Relaxed structures: amorphous SiO2/HfO2 with an oxide layer of 75% Dy and 25% In

Each slab has the added oxide between SiO2 below and HfO2 above. Learned potentials melted, quenched and relaxed it. DFT then relaxed only its middle, for up to 12 steps.

A slab (Dy6Hf24In2O108Si24), relaxed in r2SCAN:
164
Lattice="10.5 0 0 0 10.5 0 0 0 29" pbc="T T F"
O 7.549 8.555 5.128
O 9.002 6.321 5.309
O 10.416 8.448 5.265
O 5.518 10.246 5.472
O 6.22 2.295 5.659
Si 8.935 7.883 5.669
O 3.552 1.296 5.769
O 8.865 1.651 5.852
O 2.024 6.709 5.922
O 2.268 9.375 5.881
O 0.997 1.225 5.998
Si 5.123 1.172 6.149
O 8.237 4.099 6.119
O 0.493 4.634 6.067
Si 1.264 8.144 6.168
Si 6.49 9.203 6.207
Si 9.44 5.14 6.337
Si 2.34 0.419 6.403
Si 7.66 2.62 6.371
Si 10.136 1.412 6.823
Si 1.809 5.321 6.788
O 3.163 4.462 7.09
O 5.609 8.139 7.062
O 8.773 8.165 7.277
O 7.305 10.165 7.255
O 9.89 0.076 7.701
O 0.75 8.021 7.717
O 5.156 1.197 7.787
O 9.471 5.821 7.815
O 10.246 2.674 7.851
O 2.434 0.303 8.013
O 7.465 2.416 7.975
Si 8.641 9.618 7.979
O 1.423 5.681 8.341
O 5.323 3.706 8.488
Si 4.047 4.688 8.482
O 4.529 6.225 8.493
Si 0.167 6.698 8.514
Si 5.025 7.752 8.538
Si 6.013 2.256 8.684
O 3.753 8.69 8.955
Si 2.765 9.914 9.343
Si 0.107 2.754 9.491
O 6.294 7.727 9.478
O 8.203 9.515 9.599
O 3.194 4.111 9.725
O 1.586 2.116 9.978
O 0.241 4.308 10.018
O 10.425 7.259 10.022
O 1.349 9.448 9.951
O 6.19 2.005 10.266
O 9.425 2.044 10.279
Si 7.077 8.589 10.545
O 3.607 0.09 10.573
Si 2.713 3 10.772
O 2.259 6.15 11.033
Si 0.478 8.535 10.976
Si 1.063 5.055 11.211
O 6.065 9.725 11.176
In 8.807 0.507 11.318
O 5.833 4.541 11.374
Si 5.614 2.986 11.469
O 4.005 2.514 11.63
O 7.652 7.703 11.703
O 9.835 9.339 11.718
Si 4.496 9.791 11.716
O 3.968 8.238 11.79
O 1.867 3.791 11.963
Si 2.738 7.233 12.203
O 1.4 8.137 12.249
O 0.007 5.546 12.278
O 6.216 2.449 12.88
O 4.461 0.082 13.122
O 8.114 0.33 13.2
O 8.524 4.02 13.28
Dy 6.516 5.294 13.324
O 3.054 6.439 13.549
Si 9.623 5.178 13.557
Dy 7.735 8.547 13.719
O 8.779 6.538 13.912
O 6.018 7.282 14.105
Hf 4.725 1.751 14.212
In 7.981 2.132 14.231
Dy 2.59 4.313 14.311
O 4.777 4.398 14.313
O 0.075 5.074 14.868
O 3.016 2.231 15.231
O 6.152 1.367 15.376
Dy 4.373 6.806 15.453
O 8.329 8.171 15.868
O 8.852 2.246 15.989
O 7.757 5.153 15.966
Hf 9.268 6.406 15.995
O 2.775 5.362 16.112
O 3.139 8.373 16.186
Dy 7.492 1.459 17.357
Dy 2.156 1.736 17.376
O 0.507 6.827 17.411
O 0.676 3.398 17.533
O 5.743 6.742 17.465
O 8.887 10.158 17.499
O 6.104 3.297 17.646
O 6.208 10.048 17.583
O 1.2 10.222 17.692
Hf 1.879 5.042 17.807
Hf 7.051 5.057 17.821
Hf 2.137 8.412 17.799
Hf 7.662 8.658 17.806
O 8.458 6.684 17.962
O 3.167 3.682 18.439
O 3.935 1.273 18.512
O 2.961 6.541 18.628
O 8.548 4.388 18.941
O 3.706 8.85 18.999
O 8.957 1.565 19.119
Hf 10.146 10.374 19.096
Hf 4.886 3.061 19.185
Hf 10.086 3.183 19.237
Hf 4.789 6.987 19.23
Hf 5.08 10.293 19.192
Hf 10.023 6.922 19.294
O 8.915 8.641 19.451
O 5.755 5.083 19.604
O 0.961 1.549 19.653
O 6.161 1.505 19.738
O 0.703 5.118 19.656
O 0.898 8.416 19.651
O 6.208 8.459 19.67
O 4.945 3.282 21.343
O 10.197 3.285 21.333
O 4.947 6.779 21.342
O 10.198 6.778 21.332
O 4.95 10.279 21.341
O 10.201 10.277 21.332
O 2.225 3.273 21.535
O 7.472 3.278 21.538
O 2.225 6.773 21.537
O 7.474 6.776 21.538
O 2.228 10.274 21.532
O 7.475 10.276 21.533
Hf 1.115 1.523 21.817
Hf 6.362 1.526 21.826
Hf 1.112 5.024 21.82
Hf 6.36 5.027 21.828
Hf 1.115 8.523 21.817
Hf 6.363 8.527 21.826
Hf 3.696 3.272 22.927
Hf 8.95 3.277 22.92
Hf 3.697 6.773 22.927
Hf 8.951 6.775 22.921
Hf 3.697 10.273 22.924
Hf 8.951 10.275 22.918
O 2.551 1.521 23.348
O 4.993 1.526 23.298
O 7.806 1.526 23.348
O 10.245 1.529 23.287
O 2.55 5.021 23.35
O 4.991 5.027 23.301
O 10.244 5.029 23.294
O 2.551 8.525 23.348
O 4.993 8.525 23.298
O 7.805 8.528 23.349
O 10.245 8.525 23.289
O 7.803 5.026 23.351

A slab (Dy6Hf24In2O108Si24), relaxed in r2SCAN:
164
Lattice="10.5 0 0 0 10.5 0 0 0 29" pbc="T T F"
O 5.884 4.93 5.29
O 6.747 2.186 5.376
O 7.482 9.965 5.442
O 4.007 6.961 5.574
O 6.456 7.503 5.588
O 4.28 2.982 5.739
O 2.08 8.963 5.782
O 2.395 1.121 5.858
Si 5.82 3.424 5.945
O 1.711 3.65 5.942
O 1.597 6.34 5.911
Si 5.43 6.338 6.017
Si 7.099 0.85 6.242
Si 2.645 7.499 6.263
O 8.898 7.745 6.3
Si 7.484 8.54 6.254
Si 2.865 2.581 6.379
O 9.919 5.189 6.361
Si 1.023 4.974 6.553
Si 1.762 10.338 6.612
O 0.201 0.15 6.942
O 5.765 0.5 7.142
Si 9.241 6.435 7.191
O 8.332 1.097 7.262
O 6.34 3.605 7.486
O 5.428 6.012 7.632
O 7.07 8.876 7.802
O 7.943 5.783 7.882
O 2.886 7.628 7.868
O 3.097 2.569 7.978
Si 9.657 0.679 8.072
O 2.472 10.2 8.056
O 1.308 4.886 8.155
Si 6.574 5.019 8.269
O 10.321 6.966 8.312
Si 6.027 9.979 8.392
Si 3.154 8.936 8.79
O 10.076 2.051 8.867
O 4.735 9.194 8.92
Si 0.483 5.746 9.238
O 9.489 9.997 9.182
Si 3.014 2.547 9.592
O 6.63 0.245 9.674
O 9.941 4.594 9.763
O 6.305 4.99 9.833
Si 10.461 3.069 10.069
O 3.013 1.029 10.153
O 1.609 3.104 10.209
O 4.285 3.324 10.218
O 1.44 6.209 10.449
O 2.622 9.001 10.352
Si 9.678 9.774 10.773
Si 5.583 4.026 10.916
Si 2.255 10.428 11.082
O 9.532 8.239 11.248
Si 6.742 10.162 11.192
O 0.607 10.441 11.191
O 6.231 8.681 11.325
O 8.396 0.009 11.541
O 9.95 2.583 11.507
O 6.698 3.103 11.53
Si 1.231 5.908 12.049
O 5.011 5.024 12.125
O 6.125 0.652 12.286
O 10.128 5.919 12.286
Si 9.2 7.213 12.501
O 2.678 0.43 12.576
Dy 8.081 2.05 12.705
O 1.758 4.561 12.675
O 7.738 6.713 12.726
Dy 5.758 7.223 12.793
O 1.796 7.294 12.804
Dy 1.294 2.503 13.079
In 4.524 1.12 13.448
O 3.783 3.036 13.412
Si 4.658 4.404 13.662
O 9.862 7.94 13.864
O 9.873 2.115 14.029
Si 1.014 7.783 14.127
O 6.109 4.014 14.323
O 4.14 5.759 14.403
O 6.213 8.519 14.396
O 6.47 1.352 14.79
O 1.252 9.274 14.758
O 4.196 10.407 15.141
O 1.154 6.802 15.387
O 1.885 1.716 15.496
Hf 6.184 9.931 15.628
Hf 6.165 2.971 16.01
Dy 9.853 1.674 16.078
Hf 2.432 10.319 16.111
O 4.204 3.319 16.193
Dy 3.104 6.266 16.297
Dy 10.013 8.642 16.302
O 8.298 10.144 16.318
O 8.181 3.077 16.48
O 2.705 8.425 17.031
O 0.461 10.448 17.141
Hf 2.659 2.773 17.274
O 5.868 9.012 17.327
O 2.23 4.747 17.532
O 0.526 2.657 17.596
O 6.347 4.4 17.633
O 6.108 1.162 17.68
O 3.11 0.799 17.823
O 0.274 7.817 18.101
Hf 7.773 10.324 18.327
Hf 8.115 3.624 18.417
O 7.885 8.116 18.449
O 4.21 6.589 18.532
O 8.871 1.615 18.627
O 9.288 5.186 18.825
O 4.093 2.873 18.994
Hf 2.385 8.166 18.989
Hf 4.735 0.841 19.147
Hf 0.317 0.965 19.128
In 0.759 4.571 19.052
Hf 5.689 7.989 19.064
Hf 5.19 4.613 19.255
O 4.058 9.302 19.356
Hf 9.49 7.767 19.517
O 9.393 9.807 19.476
O 1.472 9.817 19.737
O 1.355 2.656 19.812
O 6.695 3.131 19.775
O 6.49 6.214 19.791
O 1.517 6.427 19.796
O 6.43 9.963 19.77
O 0.084 1.063 21.378
O 5.335 1.06 21.38
O 0.08 4.551 21.389
O 5.331 4.55 21.382
O 0.082 8.049 21.378
O 5.333 8.051 21.376
O 2.608 1.053 21.569
O 7.858 1.057 21.576
O 2.605 4.549 21.582
O 7.856 4.554 21.585
O 2.604 8.047 21.567
O 7.855 8.055 21.573
Hf 1.488 2.8 21.868
Hf 6.74 2.804 21.87
Hf 1.488 6.298 21.867
Hf 6.74 6.303 21.865
Hf 1.492 9.801 21.855
Hf 6.743 9.805 21.863
Hf 4.074 1.05 22.96
Hf 9.328 1.054 22.963
Hf 4.076 4.548 22.965
Hf 9.324 4.553 22.971
Hf 4.073 8.048 22.955
Hf 9.324 8.053 22.96
O 0.116 2.8 23.342
O 5.364 2.802 23.339
O 0.115 6.305 23.339
O 5.364 6.302 23.332
O 0.116 9.805 23.323
O 5.364 9.801 23.327
O 2.925 2.796 23.394
O 8.176 2.803 23.399
O 2.926 6.303 23.391
O 8.175 6.308 23.393
O 2.925 9.798 23.381
O 8.177 9.804 23.391

A slab (Dy6Hf24In2O108Si24), relaxed in r2SCAN:
164
Lattice="10.5 0 0 0 10.5 0 0 0 29" pbc="T T F"
O 0.84 8.941 5.264
O 9.098 7.178 5.506
O 3.725 9.862 5.527
O 5.346 7.885 5.583
O 6.382 10.398 5.718
O 1.665 0.791 5.83
O 8.989 4.465 5.768
O 8.192 1.866 5.923
O 2.261 3.598 5.995
O 4.191 5.452 5.959
O 6.791 5.821 5.984
Si 9.937 8.491 6.043
Si 2.143 9.735 5.968
O 8.937 9.77 6.132
Si 5.168 9.394 6.151
Si 8.383 5.905 6.253
Si 7.77 0.373 6.431
Si 5.375 6.476 6.381
Si 1.586 2.216 6.593
Si 9.028 3.075 6.62
O 0.037 2.566 6.799
Si 2.922 4.879 6.787
O 1.899 6.135 7.026
O 2.336 8.826 7.329
O 10.449 7.977 7.497
Si 1.474 7.513 7.806
O 5.347 9.317 7.779
O 8.534 5.994 7.878
O 7.542 0.557 8.027
O 2.355 1.893 7.979
O 5.153 6.781 7.978
O 8.458 3.424 8.118
O 3.437 4.273 8.218
Si 5.214 8.133 8.894
Si 2.932 2.97 9.033
Si 8.52 4.809 8.988
O 1.796 7.305 9.368
Si 7.035 10.377 9.402
O 4.4 2.625 9.645
O 6.687 8.684 9.618
O 5.604 0.388 9.918
O 9.85 4.945 9.926
O 7.285 4.638 10.054
O 4.148 8.258 10.059
O 1.891 2.998 10.291
O 8.218 0.255 10.382
O 0.379 0.853 10.628
Si 2.608 7.936 10.633
Si 4.694 1.465 10.701
O 3.203 0.922 11.097
O 5.885 6.477 11.146
Si 1.681 1.645 11.226
Si 9.568 0.115 11.287
O 2.035 9.206 11.326
Si 9.892 5.155 11.548
Si 6.947 5.345 11.504
O 9.656 9.069 11.627
In 6.085 8.375 11.732
O 2.859 6.839 11.831
O 8.454 5.923 11.919
O 5.565 1.882 11.999
O 0.333 6.417 11.986
O 10.258 3.939 12.475
O 9.208 0.976 12.609
O 5.147 9.901 12.727
O 1.597 1.71 12.835
O 6.482 4.49 12.828
Si 1.649 6.737 12.93
Si 5.597 0.885 13.294
Dy 9.351 7.821 13.252
Dy 2.636 9.993 13.293
O 7.201 8.116 13.377
O 1.173 8.071 13.703
O 1.901 5.526 13.964
Si 8.679 0.663 14.087
O 7.042 0.878 14.053
O 4.304 1.237 14.195
Dy 0.952 3.382 14.202
Si 6.405 4.962 14.413
O 5.273 6.114 14.591
O 9.078 9.666 14.611
O 7.896 5.603 14.738
O 3.767 8.657 14.66
O 9.564 1.646 15.043
Dy 5.865 8.287 15.068
O 1.853 10.292 15.368
O 2.835 3.661 15.524
O 6.029 3.814 15.557
Dy 3.318 5.767 15.665
In 4.207 2.256 15.97
O 10.174 4.035 15.967
O 10.1 7.159 16.232
O 5.353 10.244 16.155
Dy 0.018 9.705 16.305
Hf 8.914 5.527 16.43
Hf 3.416 9.587 16.437
O 4.447 7.589 16.789
Hf 9.466 2.261 17.006
O 8.082 0.866 17.248
O 6.967 5.907 17.268
O 0.426 1.013 17.465
O 3.055 1.189 17.461
O 5.538 2.134 17.639
O 8.295 3.835 17.619
O 2.058 5.801 17.576
O 1.956 8.673 17.625
O 7.002 8.687 17.686
Hf 6.272 3.955 17.817
Hf 6.273 0.241 17.883
Hf 0.577 7.118 18.06
O 4.645 5.048 18.17
Hf 5.7 7.138 18.276
O 9.915 8.781 18.454
O 9.604 5.845 18.595
O 4.518 9.619 18.569
Hf 1.729 1.701 18.838
O 10.222 2.863 19.012
Hf 3.009 5.37 19.318
Hf 8.181 8.775 19.389
Hf 3.011 8.798 19.456
Hf 8.972 4.252 19.591
O 4.185 7.097 19.624
O 2.197 3.557 19.686
O 7.014 3.758 19.745
O 7.094 10.396 19.772
O 1.655 7.025 19.851
O 7.098 7.154 19.853
O 1.866 10.495 19.855
O 3.075 1.773 21.503
O 8.323 1.784 21.495
O 3.077 5.279 21.502
O 8.327 5.27 21.494
O 3.073 8.775 21.502
O 8.321 8.772 21.494
O 0.549 1.778 21.689
O 5.797 1.778 21.689
O 0.552 5.278 21.694
O 5.8 5.276 21.687
O 0.547 8.777 21.689
O 5.796 8.778 21.69
Hf 1.666 0.027 21.985
Hf 6.913 0.027 21.977
Hf 1.669 3.527 21.985
Hf 6.92 3.527 21.98
Hf 1.668 7.028 21.987
Hf 6.916 7.027 21.977
Hf 4.335 1.775 23.085
Hf 9.582 1.776 23.078
Hf 4.337 5.275 23.083
Hf 9.581 5.274 23.081
Hf 4.331 8.775 23.086
Hf 9.58 8.775 23.078
O 8.29 0.028 23.443
O 8.291 7.024 23.447
O 0.23 0.026 23.507
O 3.04 0.025 23.457
O 5.483 0.027 23.509
O 0.234 3.525 23.509
O 3.046 3.528 23.455
O 5.487 3.526 23.508
O 8.293 3.529 23.456
O 0.232 7.028 23.51
O 3.043 7.028 23.458
O 5.485 7.025 23.506

A slab (Dy6Hf24In2O108Si24), relaxed in r2SCAN:
164
Lattice="10.5 0 0 0 10.5 0 0 0 29" pbc="T T F"
O 9.739 0.756 5.104
O 1.187 9.284 5.234
O 9.006 8.667 5.432
O 8.738 3.546 5.531
O 8.251 6.157 5.516
Si 10.173 9.781 5.69
O 3.973 8.956 5.833
O 6.047 0.08 5.949
O 2.245 6.961 5.891
Si 9.345 2.083 6.015
O 5.645 2.652 6.041
O 3.972 4.904 6.04
O 6.487 8.022 6.102
Si 2.411 8.58 6.106
Si 8.047 7.609 6.229
Si 8.325 4.835 6.453
Si 5.438 9.182 6.509
O 3.032 2.526 6.559
O 0.265 2.458 6.681
Si 4.377 3.445 6.672
Si 6.451 1.424 6.753
Si 2.793 5.747 6.819
O 8.058 1.578 6.875
Si 1.647 2.975 7.313
O 1.712 4.614 7.291
O 6.914 4.845 7.299
O 10.213 9.863 7.311
O 9.506 5.06 7.565
O 2.159 9.079 7.642
O 8.411 7.379 7.838
O 3.34 6.514 8.132
O 4.755 3.789 8.233
O 0.404 7.352 8.235
O 5.422 9.258 8.152
O 5.941 1.275 8.286
Si 0.667 8.96 8.255
Si 9.608 6.411 8.464
O 1.731 2.239 8.742
Si 6.05 4.673 8.681
O 5.551 6.11 9.271
O 8.269 10.286 9.425
Si 4.063 6.697 9.526
Si 4.434 9.687 9.49
O 3.083 0.166 9.644
Si 6.838 0.599 9.567
O 0.228 9.234 9.779
O 0.231 1.111 10.049
Si 1.87 1.29 10
O 9.279 5.904 9.956
O 4.082 8.226 10.041
O 6.668 4.049 10.072
Si 9.685 10.404 10.273
O 5.637 10.356 10.394
O 7.443 1.734 10.53
O 3.053 5.94 10.507
Si 6.748 2.971 11.287
O 2.207 1.954 11.44
Si 9.603 6.245 11.52
O 0.655 5.75 11.726
Si 2.129 6.441 11.737
O 9.311 7.773 11.767
O 1.979 8.021 11.932
O 9.574 10.412 11.891
O 5.452 2.461 12.1
O 7.816 3.176 12.536
O 8.711 5.479 12.64
In 0.276 8.824 12.649
O 2.999 5.766 12.919
Si 2.414 1.69 13.041
O 3.587 0.61 13.242
Hf 5.524 0.987 13.49
Dy 9.305 1.38 13.58
O 7.402 0.361 13.68
O 1.074 1.051 13.727
O 2.828 3.135 13.742
Si 8.217 4.347 13.655
Si 2.765 4.727 14.097
O 9.441 3.487 14.344
O 10.244 8.788 14.626
O 7.072 4.693 14.748
O 1.38 5.055 14.82
O 5.343 9.779 14.857
O 4.034 5.196 15.041
O 2.504 8.235 14.953
O 5.432 1.937 15.275
In 4.402 7.816 15.323
O 6.374 7.359 15.419
Dy 7.671 9.419 15.46
O 9.378 5.94 15.612
O 9.421 0.565 15.711
Dy 0.771 7.125 15.713
Dy 1.152 10.285 15.761
Hf 5.254 3.859 15.908
Hf 10.463 4.138 16.075
O 2.916 0.877 16.412
Hf 7.592 6.124 16.44
Hf 4.723 0.218 16.546
O 0.856 2.57 16.884
O 6.838 0.047 17.178
O 6.541 4.464 17.241
O 8.224 8.057 17.155
O 8.934 3.623 17.255
O 1.042 8.585 17.254
O 4.277 8.895 17.302
O 3.973 3.682 17.43
O 0.876 5.426 17.376
Dy 9.533 1.48 17.66
O 0.821 0.45 18.316
Dy 2.481 2.034 18.254
O 5.126 6.504 18.418
O 4.695 1.062 18.485
O 7.888 5.995 18.541
O 7.807 1.933 18.932
Hf 6.46 0.532 19.009
Hf 7.88 4.02 18.976
Hf 4.269 4.879 19.062
Hf 0.787 9.067 19.102
O 10.206 7.185 19.233
Hf 8.259 7.83 19.157
Hf 4.213 8.082 19.154
Hf 0.909 5.553 19.309
O 2.766 6.556 19.349
O 6.197 9.072 19.639
O 9.348 9.554 19.646
O 2.455 4.013 19.671
O 2.671 9.336 19.74
O 5.995 4.144 19.798
O 9.749 4.307 19.755
O 0.826 2.717 21.39
O 4.351 2.717 21.392
O 7.839 2.715 21.395
O 0.841 7.967 21.388
O 4.361 7.969 21.385
O 7.851 7.966 21.39
O 0.843 5.243 21.588
O 4.349 5.244 21.588
O 7.845 5.245 21.594
O 0.842 10.495 21.581
O 4.346 10.496 21.579
O 7.845 10.496 21.587
Hf 2.594 4.136 21.872
Hf 6.096 4.131 21.881
Hf 9.591 4.13 21.878
Hf 2.595 9.386 21.865
Hf 6.097 9.382 21.869
Hf 9.593 9.381 21.871
Hf 0.838 1.468 22.973
Hf 4.343 1.467 22.973
Hf 7.841 1.468 22.98
Hf 0.847 6.72 22.974
Hf 4.352 6.722 22.973
Hf 7.849 6.722 22.98
O 2.585 2.767 23.34
O 2.602 8.02 23.337
O 6.102 8.018 23.348
O 2.592 0.327 23.391
O 6.088 0.322 23.396
O 9.593 0.322 23.398
O 6.09 2.764 23.358
O 9.584 2.765 23.356
O 2.598 5.58 23.397
O 6.096 5.576 23.405
O 9.6 5.574 23.402
O 9.598 8.017 23.351

A slab (Dy6Hf24In2O108Si24), relaxed in r2SCAN:
164
Lattice="10.5 0 0 0 10.5 0 0 0 29" pbc="T T F"
O 0.157 7.94 5.242
O 8.508 2.124 5.275
O 2.84 7.321 5.325
O 8 7.351 5.285
O 0.565 1.267 5.429
O 2.162 9.77 5.439
O 5.884 2.443 5.514
O 5.411 6.386 5.49
O 3.276 1.653 5.646
O 7.429 4.682 5.643
O 9.048 9.944 5.64
Si 1.643 8.293 5.822
Si 9.534 1 5.908
Si 7.337 3.072 5.948
Si 9.2 8.319 5.891
Si 6.974 6.236 5.961
Si 1.981 0.748 6.054
Si 3.934 6.487 6.184
O 3.195 5.057 6.409
Si 4.66 1.943 6.464
O 4.979 0.571 7.28
O 1.437 8.235 7.419
O 9.583 1.3 7.511
O 9.196 7.953 7.494
O 7.467 2.858 7.556
O 4.41 3.12 7.553
O 7.012 6.582 7.562
O 4.149 7.168 7.626
O 1.915 0.639 7.7
Si 3.121 4.091 7.697
O 1.792 3.168 7.829
O 7.395 0.229 8.126
Si 8.22 1.629 8.314
Si 5.835 0.018 8.533
Si 8.152 7.243 8.523
Si 1.863 1.843 8.791
O 5.405 9.017 8.971
O 3.236 4.934 9.097
O 8.679 5.807 9.132
Si 4.461 7.689 9.077
Si 1.513 8.401 9.075
O 3.219 1.925 9.626
O 2.973 7.911 9.639
O 0.256 7.577 9.693
O 5.624 1.011 9.802
O 8.159 8.221 9.827
O 0.669 1.92 9.863
O 8.351 2.008 9.856
O 5.136 6.52 9.999
O 1.442 9.768 10.008
O 5.152 3.719 10.239
Si 4.634 2.173 10.329
Si 4.307 5.125 10.323
O 10.44 4.393 10.464
Si 9.06 5.245 10.59
Si 9.527 7.954 10.741
Si 0.399 2.956 11.062
O 7.949 4.235 11.22
Si 8.098 2.598 11.357
O 9.252 6.559 11.547
O 9.984 9.232 11.614
Si 1.124 9.491 11.63
O 3.731 5.313 11.838
O 4.399 1.873 11.885
O 9.631 2.462 12.021
O 1.51 3.151 12.176
O 1.745 8.128 12.238
O 7.035 1.895 12.253
O 1.687 0.247 12.505
In 5.659 0.387 12.809
In 3.371 3.398 12.973
Dy 3.362 7.328 13.214
O 6.903 9.327 13.241
O 3.942 9.508 13.268
Si 2.75 0.055 13.793
Dy 10.45 3.528 14.035
O 3.585 1.433 14.172
O 1.837 4.639 14.309
O 4.564 4.093 14.546
Si 7.368 9.791 14.737
O 8.871 10.348 14.842
O 9.201 4.937 14.878
O 6.239 0.602 14.962
O 1.892 9.979 15.015
O 3.423 6.833 15.399
Hf 5.18 2.259 15.588
O 0.265 2.315 15.733
Hf 3.035 4.868 15.746
O 7.127 8.579 15.815
Dy 0.056 0.209 16.029
Dy 7.637 5.544 15.996
O 6.702 3.45 16.081
O 3.358 2.867 16.349
Dy 3.427 8.104 17.357
O 5.66 6.851 17.454
O 5.283 1.778 17.632
O 1.402 6.968 17.641
O 8.754 7.063 17.638
Dy 10.339 3.258 17.679
O 1.979 4.411 17.651
O 1.472 9.569 17.69
O 8.982 9.681 17.722
O 8.582 1.89 17.789
O 8.463 4.522 17.758
Hf 6.968 8.373 17.85
O 5.208 9.496 17.755
O 5.157 4.329 18.029
Hf 6.957 3.039 18.176
Hf 10.412 8.19 18.244
Hf 3.581 3.124 18.307
O 0.338 1.468 18.82
O 3.511 6.797 19.13
Hf 5.2 0.301 19.265
Hf 8.723 0.494 19.257
O 3.348 1.46 19.312
Hf 1.7 5.732 19.303
Hf 5.307 5.876 19.31
Hf 1.75 0.163 19.385
Hf 8.682 5.766 19.39
O 6.878 1.571 19.604
O 7.022 6.967 19.564
O 7.052 9.607 19.62
O 10.475 4.387 19.674
O 10.424 6.904 19.743
O 7.006 4.371 19.817
O 3.482 9.533 19.804
O 10.445 9.58 19.848
O 3.319 4.364 19.878
O 1.712 0.25 21.457
O 5.21 0.258 21.453
O 8.707 0.254 21.454
O 1.711 5.502 21.458
O 5.208 5.509 21.455
O 8.71 5.503 21.453
O 1.709 2.973 21.649
O 5.209 2.981 21.648
O 8.71 2.976 21.649
O 8.71 8.226 21.644
O 1.709 8.223 21.651
O 5.209 8.231 21.654
Hf 3.458 4.093 21.939
Hf 6.96 4.094 21.936
Hf 10.46 4.09 21.939
Hf 3.458 9.342 21.941
Hf 6.96 9.344 21.937
Hf 10.46 9.339 21.936
Hf 1.709 1.504 23.041
Hf 5.209 1.507 23.038
Hf 8.708 1.505 23.039
Hf 1.708 6.753 23.042
Hf 5.208 6.757 23.042
Hf 8.709 6.756 23.036
O 3.46 0.211 23.414
O 6.959 0.212 23.412
O 10.457 0.209 23.408
O 3.46 5.461 23.414
O 6.96 5.462 23.41
O 10.459 5.46 23.41
O 3.458 2.653 23.465
O 6.958 2.655 23.462
O 10.459 2.651 23.468
O 3.457 7.903 23.469
O 6.962 7.904 23.464
O 10.456 7.902 23.465

A slab (Dy6Hf24In2O108Si24), relaxed in r2SCAN:
164
Lattice="10.5 0 0 0 10.5 0 0 0 30" pbc="T T F"
O 2.934 7.616 5.479
O 2.021 5.082 5.632
O 2.283 10.496 5.847
O 10.009 3.853 5.997
O 4.697 5.555 6.037
Si 3.159 6.142 6.162
O 1.854 2.555 6.252
O 7.084 4.106 6.253
Si 1.091 3.98 6.431
Si 2.674 8.983 6.361
O 6.705 0.15 6.611
Si 2.622 1.268 6.83
O 4.266 1.364 6.818
Si 8.585 3.684 6.844
O 9.384 10.019 6.807
Si 6.032 5.204 6.927
O 4.204 9.258 6.938
Si 5.177 0.056 7.217
O 8.49 2.088 7.188
O 6.965 6.523 7.18
O 1.292 8.655 7.192
Si 8.154 0.487 7.338
O 9.471 7.399 7.41
Si 10.236 8.835 7.603
O 2.877 6.383 7.75
O 1.141 4.42 7.997
O 8.774 4.814 8.024
Si 8.352 6.4 8.043
O 2.164 1.002 8.39
O 5.543 4.683 8.4
Si 2.068 5.465 8.813
O 5.476 10.496 8.78
O 8.065 0.122 8.916
O 10.206 9.215 9.184
O 8.061 6.949 9.525
O 3.199 4.637 9.642
O 1.149 6.406 9.71
Si 6.684 10.448 9.817
Si 4.811 4.837 9.87
Si 2.597 1.199 9.964
O 4.009 1.952 10.075
O 1.437 2.259 10.508
O 6.602 8.976 10.524
O 4.845 6.249 10.738
O 6.419 1.163 10.843
O 9.189 2.593 10.819
O 5.558 3.744 10.818
Si 7.7 7.83 10.823
Si 10.268 9.309 10.759
O 2.638 10.426 10.918
Si 0.09 1.871 11.243
Si 5.191 2.197 11.153
Si 1.073 6.736 11.279
O 10.445 0.276 11.354
O 0.947 8.371 11.405
O 8.937 8.706 11.388
O 10.23 6.019 11.774
O 2.463 6.429 12.005
O 7.529 6.724 11.993
Si 4.124 6.474 12.219
Si 8.79 2.879 12.407
Si 8.829 5.944 12.612
O 4.718 2.027 12.684
O 8.436 4.395 12.718
O 10.435 2.441 12.812
Dy 2.577 9.419 12.82
O 4.327 7.965 12.886
O 7.883 1.861 13.15
O 4.488 5.349 13.26
O 9.18 6.567 14.031
O 4.214 10.389 14.101
Si 4.568 1.483 14.236
O 1.383 0.072 14.405
O 1.309 4.361 14.439
O 1.361 8.036 14.354
O 7.148 9.352 14.459
Dy 0.953 2.261 14.826
O 3.268 2.3 14.835
In 5.218 8.639 14.766
Dy 3.488 4.497 14.89
Dy 7.987 0.772 14.97
O 5.859 1.819 15.149
In 0.686 6.162 15.238
O 6.394 6.92 15.349
Si 0.857 9.296 15.307
Hf 8.251 7.855 15.356
O 9.705 9.455 15.394
O 9.686 1.984 16.043
O 2.371 5.654 16.419
O 9.747 6.947 16.423
O 4.69 4.679 16.792
O 1.442 9.05 16.805
O 4.786 8.601 16.902
O 7.487 0.888 17.131
O 7.34 4.871 17.195
Hf 5.942 6.284 17.211
Dy 6.047 2.864 17.304
O 7.699 8.551 17.251
O 4.906 0.965 17.844
Hf 9.139 1.828 17.995
Dy 9.953 8.457 17.98
Hf 6.336 9.899 18.047
Hf 2.987 5.101 18.228
O 2.226 3.136 18.309
O 10.124 0.194 18.538
O 10.038 3.629 18.526
Hf 3.135 8.52 18.458
O 4.351 6.588 18.61
O 1.783 6.947 18.557
O 7.607 2.866 18.776
Hf 3.467 1.668 19.015
Hf 8.359 4.933 19.003
O 6.849 6.562 19.023
O 2.452 10.322 19.05
O 9.593 6.558 19.072
O 4.746 3.53 19.252
O 5.031 9.059 19.429
O 7.17 10.233 19.847
O 0.293 8.622 20.096
Hf 0.743 3.399 20.164
O 2.16 5.003 20.223
Hf 0.594 0.061 20.339
Hf 0.716 6.666 20.297
Hf 5.463 7.203 20.315
O 1.976 1.743 20.54
O 3.161 7.978 20.581
O 4.55 1.425 20.71
O 9.881 1.746 20.694
O 7.448 4.519 20.746
O 10.075 4.93 20.859
Hf 5.693 3.543 21.125
Hf 5.884 0.005 21.395
O 4.843 5.587 21.42
O 7.305 6.998 21.747
O 6.77 1.935 21.789
O 5.332 8.336 22.063
O 1.805 10.145 22.061
O 1.44 3.501 22.187
O 1.659 6.76 22.201
O 9.816 10.12 22.185
Hf 3.017 1.508 22.323
Hf 8.655 5.188 22.441
O 9.702 6.979 22.439
Hf 8.622 1.366 22.476
O 4.065 3.327 22.476
Hf 2.959 5.121 22.501
Hf 3.248 8.545 22.51
O 9.311 3.284 22.68
O 4.243 10.469 22.748
Hf 8.318 8.488 22.846
O 7.315 10.282 22.844
O 6.746 4.701 23.221
Hf 5.873 6.565 23.3
O 3.877 6.712 23.561
Hf 0.623 10.218 23.774
Hf 0.448 3.333 23.881
Hf 0.562 6.871 23.9
O 1.836 1.55 23.986
O 1.917 8.597 24.14
O 9.831 1.368 24.168
O 1.828 4.976 24.209
O 9.852 5.159 24.221
O 7.148 7.692 24.251
O 9.889 8.629 24.325
